Relaxed point defects in YHoLi2Te4 (P-3m1)

Each is one defect in a periodic cell, named by the atoms that it adds and removes. Nearby atoms may have rearranged, and its site needn't be the most stable one. Unless it was free, the lattice is the bulk crystal's, which may come from another functional.

Te in place of one Li atom (Ho7Li13Te29Y7, charge +2, atomic moments summing to 0.7 μB), loosely relaxed in r2SCAN+rVV10:
56
Lattice="-8.5413 -7.3969 0 -10.6766 3.6985 0 0 0 -14.2073" pbc="T T T"
Te -8.549 -4.698 -12.468
Te -12.812 -4.877 -12.388
Te -14.95 -1.19 -12.381
Te -10.683 -1.19 -12.376
Te -6.392 -1.173 -12.405
Te -2.172 -1.214 -12.337
Te -8.509 2.465 -12.344
Li -10.725 -3.595 -10.67
Li -6.367 -3.585 -10.678
Te -8.542 -7.393 -10.638
Li -14.837 -3.691 -10.645
Li -12.848 -0.11 -10.61
Li -8.492 -0.097 -10.618
Li -4.38 0 -10.646
Te -10.713 -6.155 -8.933
Te -17.038 -2.482 -8.943
Te -12.825 -2.519 -8.88
Te -8.536 -2.5 -8.902
Te -4.271 -2.506 -8.898
Te -6.404 1.182 -8.888
Te -10.669 1.002 -8.811
Ho -14.904 -3.802 -7.069
Ho -10.654 -3.661 -7.07
Ho -6.428 -3.689 -7.085
Ho -4.304 -0.085 -7.075
Ho -10.677 3.6 -7.072
Ho -12.862 -0.08 -7.046
Ho -8.509 -0.062 -7.039
Te -12.78 -5 -5.319
Te -8.549 -4.993 -5.328
Te -15.006 -1.305 -5.316
Te -10.686 -1.266 -5.261
Te -2.138 -1.277 -5.298
Te -8.545 2.422 -5.287
Te -6.395 -1.283 -5.25
Li -14.976 -3.699 -3.569
Li -10.645 -3.708 -3.587
Li -6.415 -3.733 -3.584
Li -4.24 0.007 -3.56
Li 0.001 0.001 -3.566
Li -12.796 0.037 -3.544
Li -8.575 0.014 -3.543
Te -10.668 -6.121 -1.854
Te -12.825 -2.412 -1.888
Te -8.53 -2.429 -1.886
Te -17.085 -2.419 -1.838
Te -4.208 -2.39 -1.832
Te -10.667 1.301 -1.808
Te -6.434 1.302 -1.83
Y -10.708 -3.63 -0.069
Y -6.357 -3.611 -0.06
Y -8.541 -7.299 -0.031
Y -14.915 -3.615 -0.031
Y -12.79 -0.002 -0.023
Y -8.562 -0.028 -0.037
Y -4.307 0.101 -0.036

Te in place of one Li atom (Ho7Li13Te29Y7, charge -2, atomic moments summing to 0.6 μB), loosely relaxed in r2SCAN+rVV10:
56
Lattice="-8.5413 -7.3969 0 -10.6766 3.6985 0 0 0 -14.2073" pbc="T T T"
Y -10.678 3.637 -13.703
Te -2.477 -1.462 -12.459
Te -8.202 2.212 -12.477
Te -12.756 -4.962 -12.422
Te -8.538 -4.637 -12.399
Te -14.962 -1.334 -12.428
Te -6.402 -1.283 -12.401
Te -10.709 -1.23 -12.429
Li -14.886 -3.749 -10.656
Li -8.518 -0.106 -10.655
Te -10.671 3.683 -10.653
Li -10.702 -3.614 -10.64
Li -6.311 -3.648 -10.643
Li -12.909 -0.076 -10.647
Li -4.331 0.041 -10.639
Te -8.516 -2.493 -8.853
Te -12.816 -2.438 -8.881
Te -4.256 -2.395 -8.856
Te -10.682 0.914 -8.885
Te -6.46 1.245 -8.862
Te -11.008 -5.93 -8.809
Te -16.747 -2.261 -8.827
Ho -8.539 -7.36 -7.62
Ho -12.828 0 -7.05
Ho -8.546 -0.02 -7.054
Ho -14.919 -3.684 -7.033
Ho -10.701 -3.655 -7.027
Ho -6.376 -3.66 -7.035
Ho -4.317 0.044 -7.032
Te -8.541 -5.013 -5.4
Te -2.06 -1.161 -5.421
Te -8.638 2.514 -5.413
Te -12.825 -4.899 -5.189
Te -14.93 -1.225 -5.204
Te -10.691 -1.214 -5.213
Te -6.422 -1.217 -5.239
Li -10.622 -3.797 -3.56
Li -6.438 -3.806 -3.56
Li -15.048 -3.716 -3.573
Li -4.171 -0.001 -3.561
Li -12.771 0.082 -3.568
Li -8.601 0.068 -3.569
Li -10.676 3.688 -3.57
Te -6.397 1.181 -1.959
Te -12.793 -2.5 -1.9
Te -8.526 -2.513 -1.934
Te -4.286 -2.494 -1.943
Te -10.576 -6.245 -1.731
Te -17.165 -2.557 -1.721
Te -10.674 1.301 -1.744
Y -14.9 -3.766 -0.086
Y -10.669 -3.701 -0.059
Y -6.391 -3.718 -0.057
Y -12.846 -0.058 -0.077
Y -8.516 -0.067 -0.083
Y -4.302 -0.037 -0.079

Te in place of one Ho atom (Ho6Li14Te29Y7, charge +1), relaxed in r2SCAN+rVV10:
56
Lattice="-8.5413 -7.3969 0 -10.6766 3.6985 0 0 0 -14.2073" pbc="T T T"
Y -14.952 -3.708 -14.202
Y -10.673 -3.695 -14.194
Y -12.82 0.004 -14.199
Te -12.802 -4.942 -12.357
Te -8.542 -4.937 -12.367
Te -14.962 -1.249 -12.363
Te -10.676 -1.21 -12.358
Te -6.415 -1.243 -12.391
Te -2.146 -1.233 -12.367
Te -8.546 2.449 -12.375
Li -14.944 -3.751 -10.687
Li -10.646 -3.655 -10.691
Li -6.438 -3.661 -10.685
Li -4.311 -0.062 -10.683
Li -12.87 0.016 -10.683
Li -8.476 -0.006 -10.687
Li -10.679 3.677 -10.707
Te -10.658 -6.17 -8.882
Te -17.097 -2.469 -8.876
Te -12.826 -2.464 -8.935
Te -8.545 -2.464 -8.903
Te -4.28 -2.474 -8.914
Te -10.663 1.246 -8.889
Te -6.393 1.23 -8.907
Ho -14.924 -3.698 -7.103
Ho -10.699 -3.673 -7.108
Ho -6.393 -3.675 -7.097
Ho -12.82 -0.027 -7.117
Ho -8.53 -0.022 -7.105
Ho -4.299 -0.005 -7.112
Te -10.675 3.694 -7.108
Te -12.83 -4.935 -5.296
Te -8.562 -4.945 -5.325
Te -14.941 -1.228 -5.296
Te -10.67 -1.239 -5.306
Te -6.399 -1.238 -5.277
Te -2.127 -1.23 -5.339
Te -8.56 2.466 -5.33
Li -8.547 -7.389 -3.504
Li -10.748 -3.697 -3.522
Li -6.339 -3.713 -3.523
Li -14.91 -3.641 -3.528
Li -12.782 -0.047 -3.527
Li -8.578 -0.047 -3.519
Li -4.281 0.05 -3.524
Te -8.546 -2.494 -1.854
Te -6.418 1.238 -1.858
Te -10.673 -6.156 -1.839
Te -17.077 -2.468 -1.845
Te -12.81 -2.461 -1.819
Te -4.255 -2.455 -1.848
Te -10.682 1.235 -1.845
Y -6.4 -3.709 -0.011
Y -8.547 -0.005 -0.016
Y -4.276 0.004 -0.008
Y -10.674 3.695 -0.002

Te in place of one Ho atom (Ho6Li14Te29Y7, charge -1), loosely relaxed in r2SCAN+rVV10:
56
Lattice="-8.5413 -7.3969 0 -10.6766 3.6985 0 0 0 -14.2073" pbc="T T T"
Y -6.402 -3.713 -14.2
Y -8.549 -0.012 -14.202
Y -4.27 -0.001 -14.201
Te -12.828 -4.929 -12.376
Te -8.548 -4.945 -12.372
Te -10.682 -1.252 -12.375
Te -2.142 -1.252 -12.375
Te -14.939 -1.239 -12.377
Te -6.411 -1.242 -12.354
Te -8.54 2.453 -12.376
Li -10.693 3.651 -11.129
Li -14.876 -3.769 -10.605
Li -10.667 -3.587 -10.618
Li -6.401 -3.633 -10.608
Li -8.456 -0.056 -10.605
Li -12.913 -0.04 -10.607
Li -4.341 -0.015 -10.602
Te -11.012 -5.891 -8.947
Te -16.734 -2.301 -8.937
Te -10.665 0.805 -8.935
Te -8.515 -2.49 -8.835
Te -12.889 -2.44 -8.826
Te -4.26 -2.416 -8.844
Te -6.423 1.225 -8.827
Te -8.554 -7.386 -8.537
Ho -6.432 -3.695 -6.981
Ho -10.658 -3.637 -6.972
Ho -12.849 0.018 -6.988
Ho -8.523 0.023 -6.972
Ho -4.243 -0.01 -6.984
Ho -14.954 -3.749 -6.948
Te -8.557 -4.89 -5.286
Te -2.168 -1.24 -5.28
Te -8.521 2.435 -5.253
Te -12.781 -4.928 -5.194
Te -14.967 -1.252 -5.198
Te -10.708 -1.202 -5.2
Te -6.398 -1.24 -5.209
Li -8.555 -7.385 -3.979
Li -14.997 -3.79 -3.562
Li -6.502 -3.753 -3.57
Li -10.583 -3.696 -3.566
Li -4.192 -0.076 -3.568
Li -12.881 0.113 -3.581
Li -8.511 0.089 -3.559
Te -10.679 -6.163 -1.838
Te -17.073 -2.467 -1.839
Te -12.81 -2.466 -1.832
Te -8.53 -2.463 -1.806
Te -4.281 -2.47 -1.806
Te -10.669 1.22 -1.837
Te -6.399 1.217 -1.806
Y -10.676 3.688 -0.099
Y -14.944 -3.694 -0.011
Y -10.686 -3.705 -0.008
Y -12.805 -0.017 -0.015

Te in place of one Ho atom (Ho6Li14Te29Y7, charge -3), loosely relaxed in r2SCAN+rVV10:
56
Lattice="-8.5413 -7.3969 0 -10.6766 3.6985 0 0 0 -14.2073" pbc="T T T"
Y -6.418 -3.726 -14.169
Y -12.815 0.032 -14.189
Y -8.534 0.011 -14.203
Y -4.256 0.004 -14.185
Te -12.869 -4.886 -12.451
Te -14.93 -1.237 -12.377
Te -10.675 -1.211 -12.402
Te -6.417 -1.248 -12.364
Te -8.526 2.459 -12.38
Te -8.562 -4.948 -12.338
Te -2.131 -1.212 -12.329
Li -10.557 -3.282 -10.582
Li -8.378 -0.072 -10.559
Li -4.449 -0.063 -10.609
Li -6.299 -3.817 -10.53
Li -18.875 -3.691 -10.524
Li -14.885 -3.663 -10.53
Li -12.846 0.016 -10.525
Te -11.32 -5.547 -9.248
Te -16.89 -2.454 -8.963
Te -10.537 0.811 -8.956
Te -8.449 -2.55 -8.875
Te -4.278 -2.459 -8.904
Te -6.416 1.19 -8.857
Te -12.848 -2.366 -8.822
Te -1.085 -0.063 -8.201
Ho -6.398 -3.816 -7.071
Ho -14.993 -3.734 -7.081
Ho -3.952 -0.017 -7.135
Ho -10.622 -3.683 -7.033
Ho -8.474 -0.018 -7.022
Ho -12.733 0.111 -7.039
Te -12.746 -4.966 -5.28
Te -14.927 -1.301 -5.269
Te -6.295 -1.274 -5.33
Te -8.465 2.39 -5.251
Te -8.511 -4.843 -5.214
Te -10.67 -1.228 -5.22
Te -2.268 -1.399 -4.992
Li -10.69 3.665 -4.264
Li -14.955 -3.798 -3.644
Li -10.595 -3.712 -3.612
Li -6.436 -3.677 -3.641
Li -12.901 -0.065 -3.56
Li -8.413 0.011 -3.625
Li -4.292 -0.037 -3.629
Te -10.675 -6.158 -1.8
Te -8.521 -2.454 -1.791
Te -4.304 -2.47 -1.75
Te -17.102 -2.447 -1.825
Te -12.806 -2.446 -1.827
Te -10.663 1.229 -1.793
Te -6.39 1.221 -1.813
Y -14.973 -3.668 -0.036
Y -10.682 -3.703 0
Y -0.007 -0.003 -0.008

Te in place of one Ho atom (Ho6Li14Te29Y7, charge -2, atomic moments summing to 0.6 μB), loosely relaxed in r2SCAN+rVV10:
56
Lattice="-8.5413 -7.3969 0 -10.6766 3.6985 0 0 0 -14.2073" pbc="T T T"
Te -12.811 -4.898 -12.41
Te -8.508 -4.93 -12.395
Te -14.914 -1.231 -12.396
Te -10.652 -1.221 -12.398
Te -6.383 -1.243 -12.385
Te -2.111 -1.235 -12.38
Te -8.513 2.465 -12.381
Li -6.35 -3.813 -10.577
Li -14.942 -3.615 -10.555
Li -10.638 -3.43 -10.633
Li -12.821 -0.017 -10.582
Li -8.403 -0.027 -10.631
Li -4.36 -0.032 -10.625
Li -19.127 -3.679 -10.405
Te -10.877 -5.899 -9.271
Te -10.616 1.052 -9.055
Te -17.031 -2.458 -8.936
Te -8.482 -2.46 -8.914
Te -4.27 -2.459 -8.923
Te -6.378 1.237 -8.906
Te -12.802 -2.402 -8.846
Te -1.189 -0.287 -7.205
Ho -6.429 -3.787 -7.105
Ho -15.021 -3.696 -7.112
Ho -10.613 -3.721 -7.123
Ho -4.137 -0.026 -7.129
Ho -12.774 0.145 -7.085
Ho -8.5 0.054 -7.102
Te -6.37 -1.25 -5.35
Te -12.756 -4.94 -5.342
Te -14.936 -1.264 -5.31
Te -10.667 -1.213 -5.345
Te -8.49 2.414 -5.3
Te -8.532 -4.805 -5.241
Te -2.319 -1.456 -4.843
Li -19.133 -3.67 -3.911
Li -14.998 -3.788 -3.655
Li -8.473 0.054 -3.658
Li -10.609 -3.673 -3.64
Li -6.403 -3.666 -3.644
Li -12.763 -0.262 -3.574
Li -4.394 0.095 -3.613
Te -17.059 -2.462 -1.851
Te -10.643 -6.154 -1.836
Te -12.792 -2.479 -1.837
Te -4.269 -2.471 -1.812
Te -8.503 -2.44 -1.827
Te -10.632 1.226 -1.822
Te -6.376 1.232 -1.83
Y -14.946 -3.688 -0.013
Y -10.641 -3.705 -0.019
Y -6.39 -3.71 -0.011
Y -12.789 0.02 -0.018
Y -8.512 0.014 -0.008
Y -4.224 0.005 -0.001
Y -10.652 3.69 -0.014

Te in place of one Y atom (Ho7Li14Te29Y6, charge +1), relaxed in r2SCAN+rVV10:
56
Lattice="-8.5413 -7.3969 0 -10.6766 3.6985 0 0 0 -14.2073" pbc="T T T"
Y -6.395 -3.677 -14.204
Te -8.56 -4.958 -12.405
Te -12.828 -4.932 -12.377
Te -14.941 -1.223 -12.374
Te -10.671 -1.238 -12.381
Te -6.394 -1.237 -12.356
Te -2.109 -1.226 -12.422
Te -8.572 2.481 -12.412
Li -8.546 -7.386 -10.592
Li -10.741 -3.695 -10.609
Li -6.348 -3.716 -10.61
Li -14.91 -3.642 -10.617
Li -12.783 -0.039 -10.616
Li -8.571 -0.036 -10.607
Li -4.27 0.048 -10.613
Te -10.675 -6.149 -8.913
Te -17.069 -2.47 -8.923
Te -12.806 -2.457 -8.902
Te -8.548 -2.488 -8.93
Te -4.255 -2.453 -8.925
Te -10.682 1.234 -8.925
Te -6.412 1.242 -8.933
Ho -14.945 -3.707 -7.106
Ho -10.674 -3.696 -7.098
Ho -6.4 -3.711 -7.124
Ho -12.817 0.007 -7.103
Ho -8.55 0.002 -7.129
Ho -4.266 0.012 -7.121
Ho 0 0 -7.113
Te -12.803 -4.937 -5.297
Te -8.539 -4.932 -5.307
Te -14.96 -1.248 -5.303
Te -10.672 -1.212 -5.297
Te -6.411 -1.24 -5.33
Te -2.146 -1.23 -5.309
Te -8.543 2.454 -5.314
Li -14.934 -3.76 -3.619
Li -6.442 -3.651 -3.616
Li -10.641 -3.649 -3.621
Li -4.311 -0.063 -3.614
Li -12.881 0.015 -3.618
Li -8.471 -0.001 -3.62
Li -10.675 3.687 -3.627
Te -12.824 -2.461 -1.88
Te -4.279 -2.471 -1.855
Te -6.393 1.232 -1.853
Te -10.644 -6.176 -1.813
Te -17.107 -2.475 -1.803
Te -8.543 -2.459 -1.844
Te -10.659 1.262 -1.82
Te -8.543 -7.395 -0.017
Y -14.921 -3.693 -0.007
Y -10.698 -3.677 -0.013
Y -12.818 -0.026 -0.021
Y -8.527 -0.022 -0.005
Y -4.29 0.002 -0.012

Te in place of one Y atom (Ho7Li14Te29Y6, charge -1), loosely relaxed in r2SCAN+rVV10:
56
Lattice="-8.5413 -7.3969 0 -10.6766 3.6985 0 0 0 -14.2073" pbc="T T T"
Y -14.957 -3.751 -14.053
Y -10.657 -3.657 -14.076
Y -6.426 -3.714 -14.086
Y -12.842 0.006 -14.088
Y -8.525 0.011 -14.075
Y -4.226 -0.01 -14.088
Te -8.549 -4.912 -12.358
Te -12.779 -4.93 -12.265
Te -14.969 -1.267 -12.263
Te -2.148 -1.252 -12.346
Te -10.701 -1.209 -12.261
Te -6.394 -1.247 -12.287
Te -8.527 2.43 -12.323
Li -0.004 0.002 -11.046
Li -6.511 -3.747 -10.652
Li -4.19 -0.057 -10.65
Li -15 -3.796 -10.641
Li -10.562 -3.694 -10.649
Li -12.87 0.089 -10.647
Li -8.497 0.09 -10.626
Te -10.681 -6.146 -8.906
Te -17.069 -2.454 -8.91
Te -12.814 -2.457 -8.9
Te -4.28 -2.453 -8.869
Te -8.531 -2.448 -8.87
Te -10.673 1.23 -8.901
Te -6.394 1.23 -8.864
Ho -8.54 -7.393 -7.204
Ho -14.948 -3.68 -7.104
Ho -10.693 -3.697 -7.11
Ho -6.399 -3.707 -7.096
Ho -12.803 -0.004 -7.109
Ho -8.556 0.008 -7.09
Ho -4.259 0.019 -7.093
Te -12.83 -4.915 -5.305
Te -8.549 -4.925 -5.306
Te -14.932 -1.221 -5.307
Te -10.683 -1.248 -5.306
Te -6.405 -1.232 -5.279
Te -2.139 -1.234 -5.3
Te -8.541 2.467 -5.3
Li -8.562 -7.385 -4.044
Li -14.875 -3.793 -3.524
Li -10.678 -3.561 -3.533
Li -6.402 -3.631 -3.535
Li -12.906 -0.03 -3.521
Li -8.442 -0.049 -3.516
Li -4.336 -0.028 -3.524
Te -10.998 -5.9 -1.878
Te -16.743 -2.317 -1.866
Te -10.653 0.803 -1.864
Te -12.886 -2.45 -1.75
Te -8.509 -2.505 -1.77
Te -4.254 -2.423 -1.776
Te -6.422 1.215 -1.754
Te -0.012 -0.001 -1.447

Te in place of one Y atom (Ho7Li14Te29Y6, charge -3), loosely relaxed in r2SCAN+rVV10:
56
Lattice="-8.5413 -7.3969 0 -10.6766 3.6985 0 0 0 -14.2073" pbc="T T T"
Y -6.613 -3.987 -14.197
Y -10.615 -3.778 -14.186
Y -12.79 0.024 -14.196
Te -8.98 -6.16 -14.023
Te -6.366 -1.28 -12.518
Te -12.8 -4.974 -12.385
Te -14.982 -1.342 -12.408
Te -10.69 -1.226 -12.37
Te -8.49 2.394 -12.368
Te -2.264 -1.409 -12.223
Te -8.484 -4.573 -11.775
Li -10.682 3.572 -11.013
Li -15.01 -3.81 -10.76
Li -8.402 -0.013 -10.771
Li -10.89 -3.62 -10.687
Li -6.082 -3.56 -10.737
Li -12.862 -0.053 -10.701
Li -4.305 -0.096 -10.746
Te -10.684 -6.181 -8.879
Te -17.063 -2.492 -8.888
Te -12.812 -2.465 -8.919
Te -4.264 -2.473 -8.874
Te -8.513 -2.424 -8.862
Te -10.651 1.224 -8.907
Te -6.379 1.202 -8.904
Ho -14.961 -3.711 -7.127
Ho -10.654 -3.716 -7.121
Ho -6.398 -3.732 -7.108
Ho -12.776 0.005 -7.117
Ho -8.531 0.021 -7.096
Ho -4.254 -0.012 -7.094
Ho -10.671 3.681 -7.102
Te -12.826 -4.921 -5.375
Te -14.896 -1.242 -5.365
Te -8.529 -4.938 -5.335
Te -10.668 -1.253 -5.32
Te -6.412 -1.259 -5.306
Te -2.13 -1.263 -5.324
Te -8.533 2.45 -5.316
Li -6.329 -3.755 -3.495
Li -14.782 -3.712 -3.529
Li -10.686 -3.624 -3.507
Li -4.394 -0.19 -3.522
Li -8.651 0.025 -3.472
Li -12.778 0.014 -3.446
Li -19.151 -3.718 -3.12
Te -10.901 -6.128 -2.233
Te -16.817 -2.484 -2.09
Te -8.521 -2.489 -1.852
Te -6.382 1.164 -1.852
Te -12.763 -2.487 -1.794
Te -4.304 -2.532 -1.778
Te -10.696 1.197 -1.823
Y -15.009 -3.759 -0.062
Y -8.566 0.037 -0.019
Y -4.055 -0.033 -0.03

Te in place of one Y atom (Ho7Li14Te29Y6, charge -2, atomic moments summing to 0.6 μB), loosely relaxed in r2SCAN+rVV10:
56
Lattice="-8.5413 -7.3969 0 -10.6766 3.6985 0 0 0 -14.2073" pbc="T T T"
Y -10.573 -3.812 -14.205
Y -6.537 -3.848 -14.199
Te -8.579 -6.181 -14.142
Te -12.774 -4.988 -12.406
Te -14.976 -1.308 -12.401
Te -6.412 -1.265 -12.438
Te -10.704 -1.246 -12.383
Te -8.474 2.408 -12.352
Te -2.225 -1.299 -12.321
Te -8.541 -4.619 -11.816
Li -10.68 3.569 -10.954
Li -14.998 -3.804 -10.723
Li -10.929 -3.63 -10.66
Li -6.129 -3.61 -10.679
Li -4.267 -0.09 -10.724
Li -12.849 0.023 -10.712
Li -8.465 0.012 -10.731
Te -10.692 -6.19 -8.882
Te -17.06 -2.493 -8.891
Te -12.827 -2.468 -8.908
Te -8.523 -2.454 -8.884
Te -4.263 -2.482 -8.878
Te -10.663 1.211 -8.915
Te -6.38 1.198 -8.896
Ho -14.958 -3.725 -7.111
Ho -10.662 -3.724 -7.118
Ho -6.404 -3.741 -7.097
Ho -12.783 -0.008 -7.105
Ho -8.538 0.003 -7.107
Ho -4.262 -0.023 -7.092
Ho -10.675 3.674 -7.104
Te -12.813 -4.944 -5.334
Te -8.545 -4.946 -5.312
Te -14.905 -1.259 -5.333
Te -10.668 -1.264 -5.317
Te -6.423 -1.261 -5.312
Te -2.14 -1.266 -5.305
Te -8.533 2.433 -5.311
Li -14.777 -3.778 -3.546
Li -6.371 -3.706 -3.534
Li -10.689 -3.645 -3.513
Li -4.397 -0.175 -3.544
Li -12.736 0 -3.475
Li -8.668 0.035 -3.494
Li -10.662 3.64 -3.299
Te -10.894 -6.14 -2.085
Te -16.862 -2.464 -2.082
Te -8.527 -2.464 -1.854
Te -6.412 1.178 -1.854
Te -12.775 -2.487 -1.786
Te -4.299 -2.53 -1.82
Te -10.692 1.233 -1.828
Y -14.978 -3.756 -0.022
Y -4.217 -0.075 -0.014
Y -12.775 0.038 0
Y -8.593 0.052 -0.009

Li in place of one Te atom (Ho7Li15Te27Y7, charge +1), relaxed in r2SCAN+rVV10:
56
Lattice="-8.5413 -7.3969 0 -10.6766 3.6985 0 0 0 -14.2073" pbc="T T T"
Te -12.772 -4.955 -12.423
Te -6.429 -1.262 -12.419
Te -14.977 -1.237 -12.414
Te -10.668 -1.248 -12.409
Te -2.13 -1.192 -12.412
Te -8.523 2.492 -12.423
Li -14.917 -3.726 -10.704
Li -11.09 -3.456 -10.715
Li -5.992 -3.469 -10.708
Li -12.81 0.017 -10.676
Li -8.525 0.026 -10.697
Li -4.301 0.005 -10.706
Li -10.65 3.218 -10.713
Li -8.545 -4.938 -10.374
Te -10.66 -6.146 -9.018
Te -17.105 -2.464 -9.024
Te -8.536 -2.489 -9.029
Te -6.4 1.233 -8.952
Te -12.867 -2.429 -8.907
Te -4.21 -2.43 -8.906
Te -10.67 1.169 -8.909
Ho -6.395 -3.703 -7.152
Ho -14.973 -3.709 -7.135
Ho -10.685 -3.686 -7.147
Ho -12.811 0 -7.081
Ho -8.52 -0.023 -7.133
Ho -4.265 0.02 -7.13
Ho -10.685 3.685 -7.147
Te -8.545 -4.938 -5.352
Te -12.819 -4.923 -5.339
Te -14.967 -1.245 -5.329
Te -10.656 -1.241 -5.324
Te -6.398 -1.244 -5.34
Te -2.133 -1.22 -5.319
Te -8.553 2.45 -5.341
Li -19.204 -3.691 -3.602
Li -14.945 -3.716 -3.599
Li -10.669 -3.702 -3.61
Li -6.411 -3.71 -3.608
Li -12.825 -0.002 -3.574
Li -8.533 0.003 -3.606
Li -4.294 -0.003 -3.602
Te -10.667 -6.161 -1.862
Te -17.066 -2.464 -1.877
Te -8.535 -2.457 -1.887
Te -6.403 1.235 -1.87
Te -12.77 -2.472 -1.837
Te -4.295 -2.48 -1.84
Te -10.675 1.278 -1.832
Y -14.923 -3.692 -0.056
Y -8.552 -0.001 -0.05
Y -4.274 -0.016 -0.062
Y -8.53 -7.322 -0.024
Y -10.608 -3.72 -0.033
Y -6.458 -3.725 -0.039
Y -12.807 0.009 -0.047

Li in place of one Te atom (Ho7Li15Te27Y7, charge +3), relaxed in r2SCAN+rVV10:
56
Lattice="-8.5413 -7.3969 0 -10.6766 3.6985 0 0 0 -14.2073" pbc="T T T"
Y -12.809 -0.001 -14.173
Te -8.549 -4.938 -12.471
Te -12.816 -4.921 -12.403
Te -14.977 -1.251 -12.4
Te -10.657 -1.253 -12.397
Te -6.397 -1.257 -12.403
Te -2.133 -1.208 -12.398
Te -8.564 2.455 -12.404
Li -8.544 -7.347 -10.776
Li -10.628 -3.721 -10.776
Li -6.453 -3.742 -10.78
Li -12.811 0.006 -10.752
Li -15.019 -3.741 -10.722
Li -8.473 -0.043 -10.719
Li -4.281 0.07 -10.722
Te -12.902 -2.424 -9.033
Te -4.179 -2.409 -9.027
Te -10.653 1.136 -9.027
Te -10.604 -6.127 -8.893
Te -8.536 -2.552 -8.89
Te -17.15 -2.426 -8.9
Te -6.403 1.23 -8.95
Ho -10.9 -3.574 -7.303
Ho -6.18 -3.574 -7.301
Ho -10.669 3.45 -7.296
Ho -15.005 -3.695 -7.166
Ho -8.513 -0.058 -7.156
Ho -12.8 -0.005 -7.155
Ho -4.242 0.042 -7.165
Te -12.794 -4.926 -5.36
Te -10.67 -1.289 -5.352
Te -14.987 -1.223 -5.359
Te -2.099 -1.203 -5.357
Te -8.561 2.472 -5.358
Te -6.407 -1.276 -5.349
Li -14.898 -3.74 -3.587
Li -11.153 -3.461 -3.583
Li -5.94 -3.448 -3.584
Li -4.339 -0.021 -3.583
Li -8.508 0.051 -3.572
Li -10.654 3.17 -3.583
Li -12.804 0.006 -3.544
Li -8.541 -4.93 -2.646
Te -10.702 -6.166 -1.939
Te -17.066 -2.486 -1.941
Te -8.528 -2.441 -1.934
Te -6.402 1.232 -1.865
Te -12.887 -2.422 -1.819
Te -4.194 -2.421 -1.82
Te -10.665 1.151 -1.82
Y -14.964 -3.72 -0.006
Y -10.705 -3.675 -0.041
Y -6.373 -3.695 -0.043
Y -8.519 -0.006 -0.003
Y -4.282 0.016 -0.004
Y -10.684 3.662 -0.043

Li in place of one Te atom (Ho7Li15Te27Y7, charge +2, atomic moments summing to 0.3 μB), relaxed in r2SCAN+rVV10:
56
Lattice="-8.5413 -7.3969 0 -10.6766 3.6985 0 0 0 -14.2073" pbc="T T T"
Te -12.775 -4.945 -12.428
Te -10.665 -1.267 -12.416
Te -6.427 -1.266 -12.427
Te -14.984 -1.232 -12.42
Te -2.119 -1.195 -12.418
Te -8.542 2.493 -12.426
Li -14.908 -3.731 -10.688
Li -11.124 -3.451 -10.677
Li -5.958 -3.444 -10.679
Li -12.811 0.012 -10.653
Li -8.521 0.04 -10.681
Li -4.313 -0.006 -10.691
Li -10.659 3.187 -10.677
Li -8.539 -4.933 -10.12
Te -10.675 -6.152 -9.016
Te -17.085 -2.473 -9.021
Te -8.532 -2.467 -9.021
Te -12.875 -2.425 -8.898
Te -4.201 -2.424 -8.898
Te -10.667 1.16 -8.899
Te -6.399 1.235 -8.948
Ho -14.964 -3.717 -7.122
Ho -10.688 -3.684 -7.143
Ho -6.389 -3.701 -7.147
Ho -12.809 0 -7.071
Ho -8.514 -0.011 -7.121
Ho -4.275 0.02 -7.12
Ho -10.684 3.681 -7.143
Te -8.545 -4.937 -5.368
Te -12.813 -4.922 -5.335
Te -14.973 -1.25 -5.324
Te -6.396 -1.25 -5.337
Te -10.654 -1.247 -5.321
Te -2.136 -1.212 -5.317
Te -8.557 2.455 -5.335
Li -8.534 -7.378 -3.635
Li -14.967 -3.721 -3.614
Li -10.656 -3.709 -3.641
Li -6.421 -3.718 -3.642
Li -12.817 0.001 -3.607
Li -8.517 -0.012 -3.616
Li -4.286 0.021 -3.617
Te -10.649 -6.152 -1.856
Te -17.091 -2.451 -1.865
Te -12.813 -2.451 -1.884
Te -8.535 -2.485 -1.868
Te -4.251 -2.458 -1.885
Te -10.672 1.234 -1.877
Te -6.402 1.237 -1.874
Y -14.953 -3.694 -0.058
Y -10.728 -3.658 -0.11
Y -6.341 -3.662 -0.112
Y -8.535 -0.015 -0.054
Y -4.264 0.01 -0.063
Y -10.669 3.646 -0.098
Y -12.804 0.005 -0.044

Ho in place of one Te atom (Ho8Li14Te27Y7, charge +1), loosely relaxed in r2SCAN+rVV10:
56
Lattice="-8.5413 -7.3969 0 -10.6766 3.6985 0 0 0 -14.2073" pbc="T T T"
Y -8.477 -7.271 -14.181
Y -10.538 -3.694 -14.195
Te -14.932 -1.212 -12.379
Te -6.393 -1.244 -12.406
Te -10.618 -1.146 -12.398
Te -8.408 2.491 -12.419
Te -12.668 -4.921 -12.348
Te -2.063 -1.124 -12.336
Ho -8.799 -5.088 -10.872
Li -5.799 -3.349 -10.751
Li -14.862 -3.77 -10.671
Li -11.328 -3.117 -10.727
Li -8.495 0.047 -10.676
Li -4.359 -0.021 -10.652
Li -10.476 2.825 -10.749
Li -12.842 0.049 -10.598
Te -8.602 -2.554 -9.079
Te -17.199 -2.496 -9.082
Te -10.775 -6.198 -8.941
Te -6.433 1.204 -8.92
Te -12.968 -2.418 -8.84
Te -4.238 -2.431 -8.846
Te -10.709 1.093 -8.829
Ho -6.472 -3.756 -7.186
Ho -15.054 -3.711 -7.104
Ho -10.741 -3.704 -7.114
Ho -8.524 -0.079 -7.114
Ho -4.357 -0.006 -7.05
Ho -10.714 3.647 -7.115
Ho -12.867 -0.007 -6.997
Te -8.585 -4.956 -5.369
Te -12.862 -4.919 -5.331
Te -15.025 -1.255 -5.296
Te -10.675 -1.276 -5.311
Te -6.423 -1.298 -5.307
Te -2.169 -1.201 -5.282
Te -8.584 2.413 -5.334
Li -8.534 -7.369 -3.562
Li -14.942 -3.679 -3.585
Li -10.668 -3.72 -3.57
Li -6.409 -3.726 -3.619
Li -8.523 -0.015 -3.6
Li -4.275 0.012 -3.565
Li -12.833 0.006 -3.528
Te -8.496 -2.442 -1.864
Te -6.35 1.26 -1.867
Te -10.621 -6.137 -1.834
Te -17.02 -2.455 -1.839
Te -12.718 -2.433 -1.822
Te -4.257 -2.447 -1.826
Te -10.65 1.317 -1.837
Y -8.498 0.033 -0.065
Y -14.853 -3.671 -0.044
Y -6.417 -3.711 -0.033
Y -4.209 0.031 -0.025
Y -12.764 0.061 -0.017
